Relaxed structures: Pm-3m BaNbO3(100) on Pm-3m BaMoO3(100)

1 cell of BaNbO3(100) on 1 of BaMoO3(100), with [001] along [010]; the film is strained by −1.4% and −1.4% in the plane and +1.0% along its normal. The learned potential PET-MAD placed the film on the substrate, for up to three pairs of terminations. DFT then relaxed up to 6 Å on each side of the interface, with the rest of the substrate held and the rest of the film rigid, and the same atoms of each slab alone.

The interface (6 Ba, 3 Mo, 3 Nb and 18 O atoms), relaxed in r2SCAN+rVV10:
30
Lattice="4.0299 0 0 0 4.0299 0 0 0 35.84" pbc="T T F"
O 2.015 2.011 6.708
Ba 0.002 4.027 6.789
O 0.001 2.013 8.701
Mo 2.015 2.013 8.717
O 2.018 4.027 8.7
O 2.017 2.016 10.753
Ba 4.027 4.026 10.755
O 0 2.016 12.754
Mo 2.015 2.014 12.766
O 2.014 4.028 12.754
O 2.014 1.999 14.764
Ba 4.029 0.02 14.858
O 2.015 0.025 16.762
Mo 2.014 2.035 16.849
O 4.029 2.063 16.78
Nb 2.018 0.374 18.805
O 4.029 0.333 18.979
O 2.014 2.367 18.958
Ba 0.001 2.381 20.882
O 2.015 0.388 20.969
O 0 0.375 23.01
Nb 2.015 0.376 22.966
O 2.015 2.393 23.012
O 2.016 0.379 25.044
Ba 4.029 2.391 25.016
O 0.002 0.377 27.116
Nb 2.017 0.377 27.111
O 2.017 2.392 27.115
O 2.014 0.375 29.15
Ba 0.007 2.393 29.094

The strained slab of Pm-3m BaNbO3(100) alone (3 Ba, 3 Nb and 9 O atoms), relaxed in r2SCAN+rVV10:
15
Lattice="4.0299 0 0 0 4.0299 0 0 0 24" pbc="T T F"
O 4.029 0.378 6.865
O 2.014 2.393 6.865
Nb 2.014 0.379 6.957
O 2.014 0.378 8.895
Ba 4.029 2.393 8.879
Nb 2.014 0.378 10.959
O 4.029 0.378 10.963
O 2.014 2.393 10.963
O 2.015 0.38 13.035
Ba 4.028 2.392 13.008
O 0.001 0.378 15.107
Nb 2.015 0.378 15.102
O 2.016 2.393 15.107
O 2.013 0.376 17.141
Ba 0.005 2.394 17.086

The interface (6 Ba, 3 Mo, 3 Nb and 18 O atoms), relaxed in r2SCAN+rVV10:
30
Lattice="4.0299 0 0 0 4.0299 0 0 0 35.84" pbc="T T F"
O 2.015 2.011 6.729
Ba 0.002 4.027 6.81
O 0.001 2.013 8.722
Mo 2.015 2.013 8.739
O 2.018 4.027 8.721
O 2.017 2.016 10.774
Ba 4.027 4.026 10.777
O 0 2.014 12.774
Mo 2.015 2.014 12.77
O 2.015 4.029 12.774
O 2.015 2.014 14.786
Ba 0 4.029 14.812
Mo 2.015 2.014 16.848
O 0 2.014 16.852
O 2.015 4.029 16.852
O 2.015 2.014 18.92
Ba 0 4.029 18.875
O 0 2.014 20.939
Nb 2.015 2.014 20.933
O 2.015 4.029 20.939
O 2.015 2.014 22.963
Ba 0 4.029 22.992
Nb 2.015 2.014 25.045
O 0 2.014 25.051
O 2.016 4.029 25.052
O 2.015 2.013 27.126
Ba 4.027 4.028 27.151
Nb 2.012 2.017 29.08
O 4.027 2.014 29.154
O 2.015 4.029 29.155

The strained slab of Pm-3m BaNbO3(100) alone (3 Ba, 3 Nb and 9 O atoms), relaxed in r2SCAN+rVV10:
15
Lattice="4.0299 0 0 0 4.0299 0 0 0 24" pbc="T T F"
Ba 0.002 0.002 6.929
O 2.015 2.016 6.919
O 2.016 0.002 8.899
O 0.001 2.017 8.899
Nb 2.016 2.017 8.903
O 2.016 2.017 10.942
Ba 0.001 0.002 11.013
O 2.017 0.002 13.036
O 0.001 2.018 13.035
Nb 2.016 2.017 13.029
Ba 4.027 0.001 15.135
O 2.016 2.016 15.11
O 2.015 0.002 17.139
Nb 2.013 2.02 17.064
O 4.028 2.017 17.138

The interface (6 Ba, 3 Mo, 3 Nb and 18 O atoms), relaxed in r2SCAN+rVV10:
30
Lattice="4.0299 0 0 0 4.0299 0 0 0 35.84" pbc="T T F"
O 0.001 2.014 6.699
O 2.017 4.027 6.697
Mo 2.016 2.017 6.784
O 2.017 2.012 8.717
Ba 4.028 4.029 8.652
O 0.001 2.014 10.734
Mo 2.015 2.015 10.746
O 2.018 4.029 10.733
O 2.015 2.015 12.743
Ba 0.001 0 12.759
O 2.016 0 14.8
O 0.001 2.015 14.8
Mo 2.016 2.015 14.799
Ba 0.001 0.001 16.825
O 2.016 2.016 16.855
O 2.016 0.001 18.885
O 0.001 2.016 18.885
Nb 2.016 2.016 18.882
Ba 0.001 0.001 20.93
O 2.016 2.016 20.918
O 2.016 0.001 22.991
O 0.001 2.016 22.991
Nb 2.016 2.016 22.989
Ba 0 4.029 25.033
O 2.017 2.017 25.061
O 2.018 0.001 27.133
O 0.003 2.016 27.133
Nb 2.017 2.016 27.128
Ba 0.007 0.001 29.111
O 2.015 2.014 29.167
